Relaxed surfaces of Ga4Sc2O9 (C2/m)

Miller indices refer to the conventional cell with roughly a = 37.8 Å, b = 3.1 Å, c = 5.9 Å, beta = 102.7°. A slab's termination, or an adsorbate's site, needn't be the most stable one. Unless it was free, the lattice is the bulk crystal's, which may come from another functional.

A (100) slab (8 Ga, 18 O and 4 Sc atoms), relaxed in r2SCAN with the first 11 atoms held:
30
Lattice="3.1296 0 0 0 5.9089 0 0 0 31.4584" pbc="T T F"
O 1.565 0.973 13.308
O 1.565 4.111 13.508
Sc 0 5.402 13.553
Ga 1.565 2.499 14.36
O 0 2.447 15.364
O 0 5.527 15.643
Ga 1.565 5.47 16.638
Sc 0 2.563 17.462
O 1.565 3.859 17.495
O 1.565 1.087 17.688
O 0 2.32 19.628
O 0 2.75 7.491
O 0 5.267 7.474
Ga 1.565 4.011 7.72
Ga 0 1.051 8.298
O 1.565 1.038 9.315
O 1.565 4.028 9.601
Ga 0 4.005 10.562
Ga 1.565 1.16 11.261
O 0 2.341 11.354
O 0 5.65 11.437
O 0 5.467 19.783
Sc 1.565 0.85 19.872
Ga 0 3.862 20.631
O 1.565 3.817 21.625
O 1.565 0.92 21.966
Ga 0 0.905 23.005
Sc 1.565 3.848 23.649
O 0 2.51 23.903
O 0 5.194 23.873

A (100) slab (8 Ga, 18 O and 4 Sc atoms), relaxed in r2SCAN:
30
Lattice="3.1296 0 0 0 5.9089 0 0 0 31.3911" pbc="T T F"
O 0 5.591 7.549
O 0 2.917 7.58
Sc 1.565 4.26 7.825
Ga 0 1.293 8.43
O 1.565 1.273 9.468
O 1.565 4.289 9.853
Ga 0 4.244 10.858
Sc 1.565 1.345 11.556
O 0 2.632 11.682
O 0 5.796 11.839
O 1.565 1.113 13.702
O 1.565 4.401 13.793
Ga 0 5.605 13.863
Ga 1.565 2.744 14.626
O 0 2.714 15.611
O 0 5.739 15.78
Ga 1.565 5.71 16.765
Ga 0 2.849 17.528
O 1.565 4.053 17.598
O 1.565 1.431 17.689
O 0 2.657 19.552
O 0 5.821 19.709
Sc 1.565 1.199 19.835
Ga 0 4.21 20.533
O 1.565 4.164 21.538
O 1.565 1.272 21.923
Ga 0 1.252 22.961
Sc 1.565 4.194 23.566
O 0 2.862 23.842
O 0 5.536 23.811
